Relaxed surfaces of Cr3B4SiBe (Imm2)

Miller indices refer to the conventional cell with roughly a = 2.9 Å, b = 2.9 Å, c = 17.4 Å. A slab's termination, or an adsorbate's site, needn't be the most stable one. Unless it was free, the lattice is the bulk crystal's, which may come from another functional.

A (112) slab (24 B, 6 Be, 18 Cr and 6 Si atoms), relaxed in PBEsol with the first 18 atoms held:
54
Lattice="4.1228 0 0 -0.0366 8.9449 0 0 0 25.5002" pbc="T T F"
B 0 1.73 11.151
Cr 2.061 2.331 11.294
B 1.012 7.862 11.544
Be 0 3.601 11.594
Cr 3.074 8.708 11.744
B 1.049 0.599 11.942
Si 2.061 4.692 11.853
Cr 0 6.069 12.179
B 2.061 6.765 12.343
B 2.098 1.255 13.157
Cr 0.037 1.856 13.299
B 3.11 7.387 13.55
Be 2.098 3.126 13.6
Cr 1.049 8.233 13.75
B 3.147 0.124 13.948
Si 0.037 4.217 13.858
Cr 2.098 5.594 14.184
B 0.037 6.29 14.349
B 4.085 2.721 7.173
Cr 2.098 3.253 7.407
Be 0.041 4.592 7.437
B 0.964 8.795 7.565
B 1.051 1.516 7.681
Si 2.094 5.626 7.773
Cr 3.126 0.709 7.89
B 2.101 7.668 8.088
Cr 0.029 7.086 8.263
B 2.027 2.173 9.122
Cr -0.006 2.785 9.308
B 3.028 8.322 9.514
Be 2.045 4.069 9.572
Cr 1.012 0.246 9.793
Si 4.099 5.167 9.796
B 3.078 1.06 9.935
Cr 2.041 6.56 10.188
B -0.012 7.238 10.318
B 0.047 0.782 15.183
Cr 2.116 1.37 15.304
Be 0.05 2.647 15.64
B 1.075 6.926 15.558
Cr 3.137 7.747 15.702
Si 2.109 3.735 15.891
B 1.08 8.607 15.983
Cr 0.043 5.155 16.151
B 2.134 5.843 16.375
Cr -0.003 0.863 17.245
B 2.05 0.319 17.39
Cr 1.022 7.251 17.602
Be 2.056 2.218 17.721
B 3.104 6.459 17.824
B 3.142 8.127 17.936
Si -0.006 3.266 17.98
Cr 2.07 4.69 18.049
B 0.087 5.275 18.319

A (110) slab (40 B, 10 Be, 30 Cr and 10 Si atoms), relaxed in PBEsol:
90
Lattice="4.1228 0 0 0 17.4085 0 0 0 24.5854" pbc="T T F"
B 3.163 7.873 7.182
B 3.165 9.521 7.187
Cr 1.151 8.692 7.401
Be 2.217 3.741 8.013
B 0.15 6.865 7.952
B 0.142 10.536 7.979
Si 0.149 4.813 8.118
Be 0.147 12.452 8.09
Si 2.207 13.518 8.068
B 2.132 1.851 8.154
B 2.106 15.559 8.164
Cr 0.153 2.433 8.271
Cr 2.201 6.338 8.271
Cr 2.196 11.029 8.256
Cr 0.128 14.914 8.309
B 3.221 0.843 8.985
B 3.215 16.551 8.978
B 1.078 7.823 9.237
B 1.081 9.57 9.238
Cr 1.19 17.393 9.245
Cr 3.171 8.702 9.327
B 0.094 1.752 10.185
Cr 2.172 2.383 10.231
Be 0.101 3.702 10.212
Si 2.152 4.822 10.18
B 2.167 6.949 10.243
B 2.158 10.48 10.247
Be 2.151 12.395 10.208
Si 0.096 13.515 10.209
B 0.084 15.682 10.192
Cr 0.097 6.255 10.27
Cr 0.089 11.089 10.266
Cr 2.161 14.966 10.26
Cr 3.192 0 11.22
B 1.145 0.853 11.222
B 1.141 16.548 11.226
B 3.174 7.842 11.305
Cr 1.093 8.702 11.304
B 3.172 9.558 11.309
B 2.175 1.781 12.275
Cr 0.121 2.392 12.267
Be 2.183 3.705 12.27
Si 0.117 4.818 12.303
Cr 2.173 6.245 12.314
B 0.113 6.944 12.304
B 0.106 10.486 12.31
Cr 2.16 11.096 12.318
Be 0.098 12.41 12.315
Si 2.164 13.523 12.283
Cr 0.108 14.95 12.272
B 2.168 15.649 12.281
B 3.232 0.853 13.277
B 3.229 16.546 13.28
Cr 1.188 17.406 13.281
B 1.14 7.843 13.359
Cr 3.211 8.704 13.365
B 1.136 9.557 13.364
B 0.123 1.775 14.339
Cr 2.192 2.385 14.32
Cr 0.12 6.262 14.326
Cr 2.184 14.959 14.315
B 0.114 15.653 14.342
Be 0.13 3.69 14.377
Si 2.185 4.811 14.376
B 2.197 6.978 14.393
B 2.187 10.456 14.4
Cr 0.108 11.088 14.354
Be 2.18 12.406 14.373
Si 0.129 13.526 14.405
B 1.2 0.866 15.348
Cr 1.091 8.689 15.34
B 1.203 16.528 15.349
Cr 3.233 17.406 15.258
B 3.189 7.846 15.607
B 3.182 9.547 15.6
Cr 0.085 2.325 16.33
Cr 2.153 6.21 16.276
Cr 2.128 11.138 16.314
Cr 0.08 15.042 16.315
B 0.175 6.855 16.421
B 0.149 10.555 16.432
Be 2.134 3.748 16.496
Si 0.073 4.813 16.518
Si 2.132 13.517 16.468
B 2.138 1.831 16.607
Be 0.064 12.445 16.573
B 2.131 15.569 16.633
Cr 1.13 17.397 17.184
B 3.239 0.817 17.399
B 3.241 16.577 17.403

A (001) slab (16 B, 4 Be, 12 Cr and 4 Si atoms), relaxed in PBEsol with the first 18 atoms held:
36
Lattice="2.8893 0 0 0 5.882 0 0 0 31.6885" pbc="T T F"
B 0 1.471 11.882
B 0 4.412 11.882
B 0 0 12.8
B 0 2.941 12.8
Cr 1.445 1.471 13.418
Cr 1.445 4.412 13.418
Be 0 0 14.723
Be 0 2.941 14.723
Si 1.445 1.471 15.844
Si 1.445 4.412 15.844
Cr 0 0 17.259
Cr 0 2.941 17.259
B 1.445 1.471 17.974
B 1.445 4.412 17.974
B 1.445 0 18.857
B 1.445 2.941 18.857
Cr 0 1.471 19.727
Cr 0 4.412 19.727
Si 0 0 7.201
Cr 1.445 1.454 8.642
Cr 1.445 4.428 8.642
B 0 2.941 9.142
B 0 0 9.285
B 0 1.493 10.151
B 0 4.389 10.151
Cr 1.445 0 11.027
Cr 1.445 2.941 11.024
B 1.445 0 20.595
B 1.445 2.941 20.577
B 1.445 1.47 21.53
B 1.445 4.412 21.53
Cr 0 0 22.131
Cr 0 2.941 22.073
Be 1.445 1.58 23.487
Be 1.445 4.302 23.487
Si 0 0 24.628

A (114) slab (24 B, 6 Be, 18 Cr and 6 Si atoms), relaxed in PBEsol with the first 20 atoms held:
54
Lattice="4.1228 0 0 1.9882 9.631 0 0 0 25.0982" pbc="T T F"
Si 4.086 5.24 10.507
B 3.037 8.404 10.865
B 4.123 1.607 11.067
Cr 2.025 6.519 11.113
Cr 5.099 9.19 11.238
Cr 2.061 2.165 11.331
B 4.086 7.165 11.419
B 1.049 0.336 11.605
Be 4.123 3.345 11.89
Si 2.061 4.358 12.37
B 5.135 7.522 12.728
B 2.098 0.725 12.93
Cr 4.123 5.637 12.976
Cr 3.074 8.308 13.1
Cr 4.159 1.283 13.194
B 2.061 6.283 13.281
B 5.135 9.085 13.468
Be 2.098 2.463 13.753
Si 4.159 3.476 14.233
B 3.11 6.64 14.591
B 1.005 0.514 7.164
B 4.064 3.383 7.376
Cr 2.053 8.401 7.531
B 1.042 2.116 7.631
B 4.093 8.95 7.601
Cr 3.127 1.31 7.686
Cr 2.076 3.867 7.714
Be 4.111 5.14 8.068
Si 2.023 6.11 8.526
B 5.071 9.285 9.011
B 2.02 2.466 9.183
Cr 4.05 7.448 9.272
Cr 1.017 0.439 9.43
Cr 4.11 3.029 9.495
B 1.998 8.013 9.539
B 3.079 1.215 9.748
Be 2.034 4.236 9.998
Cr 2.084 4.792 14.806
B 2.031 9.466 14.811
Cr 5.169 7.418 14.91
Cr 2.109 0.384 15.059
B 4.182 5.413 15.158
B 3.106 8.195 15.343
Be 4.144 1.607 15.548
Si 2.071 2.585 16.289
Cr 4.125 3.89 16.598
B 5.149 5.705 16.697
Cr 3.08 6.508 16.659
B 4.066 8.504 16.809
Cr 1.996 9.132 16.843
B 2.163 4.499 16.973
B 5.201 7.308 17.168
Be 2.092 0.592 17.552
Si 4.169 1.729 17.778
